Relaxed structures: F-43m ScPdSb(110) on I41/amd LuVO4(100)

3 cells of ScPdSb(110) on 2 of LuVO4(100), with [001] along [001]; the film is strained by +3.5% and −2.1% in the plane and +0.1% along its normal. The learned potential PET-MAD placed the film on the substrate, for up to three pairs of terminations. DFT then relaxed up to 6 Å on each side of the interface, with the rest of the substrate held and the rest of the film rigid, and the same atoms of each slab alone.

The interface (24 Lu, 96 O, 30 Pd, 30 Sb, 30 Sc and 24 V atoms), relaxed in r2SCAN+rVV10:
234
Lattice="6.1948 0 0 0 13.8905 0 0 0 56" pbc="T T F"
O 5.841 0.002 6.985
O 5.006 3.467 6.986
O 5.841 6.947 6.985
O 5.006 10.412 6.986
O 3.526 1.289 8.118
O 1.124 2.176 8.114
O 1.127 4.762 8.113
O 3.53 5.65 8.114
O 3.526 8.234 8.118
O 1.124 9.121 8.114
O 1.127 11.708 8.113
O 3.53 12.595 8.114
V 6.175 3.471 8.161
V 4.675 6.943 8.163
V 6.175 10.416 8.161
V 4.675 13.888 8.163
Lu 3.127 3.471 8.32
Lu 1.526 6.943 8.32
Lu 3.127 10.416 8.32
Lu 1.526 13.889 8.32
O 5.135 3.471 9.547
O 5.713 6.94 9.549
O 5.135 10.416 9.547
O 5.713 13.885 9.549
O 2.656 3.472 10.442
O 1.995 6.941 10.444
O 2.656 10.417 10.442
O 1.995 13.886 10.444
Lu 6.176 0.002 11.724
Lu 4.672 3.473 11.722
Lu 6.176 6.947 11.724
Lu 4.672 10.418 11.722
V 3.088 -0.001 11.755
O 4.177 1.303 11.753
O 0.476 2.168 11.752
V 1.562 3.473 11.753
O 0.471 4.775 11.753
O 4.173 5.638 11.758
V 3.088 6.945 11.755
O 4.177 8.249 11.753
O 0.476 9.113 11.752
V 1.562 10.418 11.753
O 0.471 11.72 11.753
O 4.173 12.584 11.758
O 2.002 0 13.062
O 2.644 3.473 13.062
O 2.002 6.945 13.062
O 2.644 10.418 13.062
O 5.741 0 13.915
O 5.1 3.473 13.915
O 5.741 6.945 13.915
O 5.1 10.418 13.915
Lu 1.549 0 15.225
V 4.646 0 15.225
O 3.551 1.31 15.225
O 1.095 2.163 15.225
V 0 3.473 15.225
Lu 3.097 3.473 15.225
O 1.095 4.782 15.225
O 3.551 5.636 15.225
Lu 1.549 6.945 15.225
V 4.646 6.945 15.225
O 3.551 8.255 15.225
O 1.095 9.108 15.225
V 0 10.418 15.225
Lu 3.097 10.418 15.225
O 1.095 11.728 15.225
O 3.551 12.581 15.225
O 5.741 0 16.534
O 5.1 3.473 16.534
O 5.741 6.945 16.534
O 5.1 10.418 16.534
O 2.002 0 17.387
O 2.644 3.473 17.387
O 2.002 6.945 17.387
O 2.644 10.418 17.387
Lu 0 0 18.697
V 3.097 0 18.697
O 4.192 1.31 18.697
O 0.454 2.163 18.697
V 1.549 3.473 18.697
Lu 4.646 3.473 18.697
O 0.454 4.782 18.697
O 4.192 5.636 18.697
Lu 0 6.945 18.697
V 3.097 6.945 18.697
O 4.192 8.255 18.697
O 0.454 9.108 18.697
V 1.549 10.418 18.697
Lu 4.646 10.418 18.697
O 0.454 11.728 18.697
O 4.192 12.581 18.697
O 2.002 0 20.007
O 2.644 3.473 20.007
O 2.002 6.945 20.007
O 2.644 10.418 20.007
O 5.741 0 20.86
O 5.1 3.473 20.86
O 5.741 6.945 20.86
O 5.1 10.418 20.86
Lu 1.554 0.003 22.161
V 4.647 0.001 22.164
O 3.553 1.307 22.173
O 1.097 2.169 22.179
V 0.001 3.475 22.165
Lu 3.099 3.472 22.153
O 1.103 4.774 22.166
O 3.544 5.643 22.172
Lu 1.55 6.941 22.163
V 4.643 6.944 22.16
O 3.546 8.25 22.19
O 1.097 9.114 22.19
V 0.001 10.42 22.165
Lu 3.096 10.424 22.162
O 1.1 11.723 22.174
O 3.547 12.591 22.172
O 5.759 0 23.471
O 5.097 3.489 23.48
O 5.759 6.92 23.461
O 5.087 10.435 23.472
O 1.999 0.035 24.347
O 2.667 3.467 24.334
O 1.964 6.887 24.368
O 2.663 10.466 24.356
O 4.226 8.259 25.428
O 0.453 9.121 25.535
Lu 6.187 0.004 25.589
O 0.418 2.179 25.643
V 1.519 3.484 25.597
Lu 4.617 3.497 25.61
O 0.45 4.808 25.578
V 3.117 6.993 25.624
Lu 6.185 6.965 25.564
V 1.556 10.413 25.647
Lu 4.666 10.412 25.587
O 4.187 12.565 25.55
V 3.112 13.888 25.64
O 4.205 1.311 25.67
O 4.215 5.682 25.72
O 0.44 11.715 25.687
O 2.64 3.542 26.93
O 1.907 13.852 26.916
O 2.079 7.238 27.003
O 2.69 10.241 26.976
Sc 2.329 8.792 28.472
Sb 5.399 4.137 28.72
Sb 5.393 8.749 28.66
Sb 5.258 13.406 28.727
Sc 2.259 4.096 28.825
Pd 0.68 6.438 28.815
Pd 0.629 1.809 28.935
Pd 0.601 11.085 28.851
Sc 2.125 13.399 28.858
Sc 5.382 6.435 30.898
Sb 2.324 6.462 30.94
Pd 3.815 8.753 30.919
Sb 2.302 11.038 30.93
Sc 5.354 11.075 30.928
Sb 2.324 1.815 30.986
Sc 5.361 1.809 30.985
Pd 3.834 4.13 31.016
Pd 3.791 13.377 31.048
Pd 0.737 1.811 33.205
Sc 2.27 4.136 33.19
Sb 5.415 4.135 33.214
Pd 0.739 6.45 33.18
Sb 5.39 8.749 33.175
Sc 2.272 8.752 33.154
Pd 0.734 11.054 33.182
Sc 2.257 13.371 33.204
Sb 5.41 13.375 33.213
Sb 2.304 1.807 35.417
Sc 5.371 1.808 35.42
Pd 3.829 4.122 35.42
Sb 2.304 6.437 35.417
Sc 5.371 6.438 35.42
Pd 3.829 8.753 35.42
Sb 2.304 11.068 35.417
Sc 5.371 11.068 35.42
Pd 3.829 13.383 35.42
Pd 0.732 1.807 37.66
Sc 2.274 4.123 37.66
Sb 5.401 4.122 37.657
Pd 0.732 6.438 37.66
Sc 2.274 8.753 37.66
Sb 5.401 8.752 37.657
Pd 0.732 11.068 37.66
Sc 2.274 13.383 37.66
Sb 5.401 13.383 37.657
Sb 2.304 1.807 39.898
Sc 5.371 1.808 39.9
Pd 3.829 4.122 39.9
Sb 2.304 6.437 39.898
Sc 5.371 6.438 39.9
Pd 3.829 8.753 39.9
Sb 2.304 11.068 39.898
Sc 5.371 11.068 39.9
Pd 3.829 13.383 39.9
Pd 0.732 1.807 42.14
Sc 2.274 4.123 42.14
Sb 5.401 4.122 42.138
Pd 0.732 6.438 42.14
Sc 2.274 8.753 42.14
Sb 5.401 8.752 42.138
Pd 0.732 11.068 42.14
Sc 2.274 13.383 42.14
Sb 5.401 13.383 42.138
Sb 2.304 1.807 44.378
Sc 5.371 1.808 44.38
Pd 3.829 4.122 44.38
Sb 2.304 6.437 44.378
Sc 5.371 6.438 44.38
Pd 3.829 8.753 44.38
Sb 2.304 11.068 44.378
Sc 5.371 11.068 44.38
Pd 3.829 13.383 44.38
Pd 0.726 1.806 46.582
Sb 5.405 4.123 46.622
Pd 0.726 6.436 46.582
Sb 5.405 8.754 46.622
Pd 0.726 11.066 46.582
Sb 5.405 13.384 46.622
Sc 2.266 4.123 46.653
Sc 2.266 8.753 46.653
Sc 2.266 13.383 46.653
Sc 5.294 1.81 48.697
Pd 3.738 4.124 48.743
Sc 5.294 6.44 48.697
Pd 3.738 8.754 48.743
Sc 5.294 11.07 48.697
Pd 3.738 13.384 48.743
Sb 2.201 1.81 49.003
Sb 2.201 6.44 49.003
Sb 2.201 11.07 49.003

The strained slab of F-43m ScPdSb(110) alone (30 Pd, 30 Sb and 30 Sc atoms), relaxed in r2SCAN+rVV10:
90
Lattice="6.1948 0 0 0 13.8905 0 0 0 33.6" pbc="T T F"
Sb 5.257 4.127 6.594
Sb 5.256 8.758 6.594
Sb 5.257 13.388 6.594
Pd 0.65 1.812 6.881
Sc 2.177 4.128 6.888
Pd 0.649 6.443 6.881
Sc 2.176 8.758 6.888
Pd 0.649 11.071 6.881
Sc 2.176 13.388 6.888
Sc 5.353 1.813 8.943
Sc 5.353 6.443 8.942
Sc 5.353 11.073 8.942
Sb 2.306 1.812 8.961
Pd 3.795 4.126 9.008
Sb 2.306 6.442 8.961
Pd 3.794 8.756 9.009
Sb 2.306 11.072 8.961
Pd 3.795 13.387 9.009
Pd 0.733 1.811 11.197
Sc 2.259 4.128 11.216
Sb 5.401 4.127 11.205
Pd 0.733 6.442 11.197
Sc 2.259 8.758 11.217
Sb 5.401 8.758 11.205
Pd 0.733 11.072 11.198
Sc 2.259 13.387 11.216
Sb 5.401 13.388 11.205
Sb 2.3 1.813 13.43
Sc 5.368 1.814 13.432
Pd 3.826 4.128 13.432
Sb 2.3 6.443 13.43
Sc 5.368 6.444 13.432
Pd 3.826 8.758 13.432
Sb 2.3 11.073 13.43
Sc 5.368 11.074 13.432
Pd 3.826 13.389 13.432
Pd 0.729 1.813 15.672
Sc 2.27 4.129 15.672
Sb 5.397 4.128 15.67
Pd 0.729 6.443 15.672
Sc 2.27 8.759 15.672
Sb 5.397 8.758 15.67
Pd 0.729 11.073 15.672
Sc 2.27 13.389 15.672
Sb 5.397 13.388 15.67
Sb 2.3 1.813 17.91
Sc 5.368 1.814 17.912
Pd 3.826 4.128 17.912
Sb 2.3 6.443 17.91
Sc 5.368 6.444 17.912
Pd 3.826 8.758 17.912
Sb 2.3 11.073 17.91
Sc 5.368 11.074 17.912
Pd 3.826 13.389 17.912
Sb 5.397 4.128 20.15
Sb 5.397 8.758 20.15
Sb 5.397 13.388 20.15
Pd 0.729 1.813 20.152
Sc 2.27 4.129 20.152
Pd 0.729 6.443 20.152
Sc 2.27 8.759 20.152
Pd 0.729 11.073 20.152
Sc 2.27 13.389 20.152
Sb 2.3 1.813 22.39
Sc 5.368 1.814 22.392
Pd 3.826 4.128 22.392
Sb 2.3 6.443 22.39
Sc 5.368 6.444 22.392
Pd 3.826 8.758 22.392
Sb 2.3 11.073 22.39
Sc 5.368 11.074 22.392
Pd 3.826 13.389 22.392
Pd 0.723 1.812 24.595
Sb 5.401 4.129 24.634
Pd 0.723 6.442 24.595
Sb 5.401 8.759 24.634
Pd 0.723 11.072 24.595
Sb 5.401 13.389 24.634
Sc 2.262 4.129 24.665
Sc 2.262 8.759 24.665
Sc 2.262 13.389 24.665
Sc 5.29 1.816 26.709
Sc 5.29 6.446 26.709
Sc 5.29 11.076 26.709
Pd 3.734 4.129 26.755
Pd 3.734 8.76 26.755
Pd 3.734 13.39 26.755
Sb 2.197 1.815 27.016
Sb 2.197 6.446 27.016
Sb 2.197 11.076 27.016
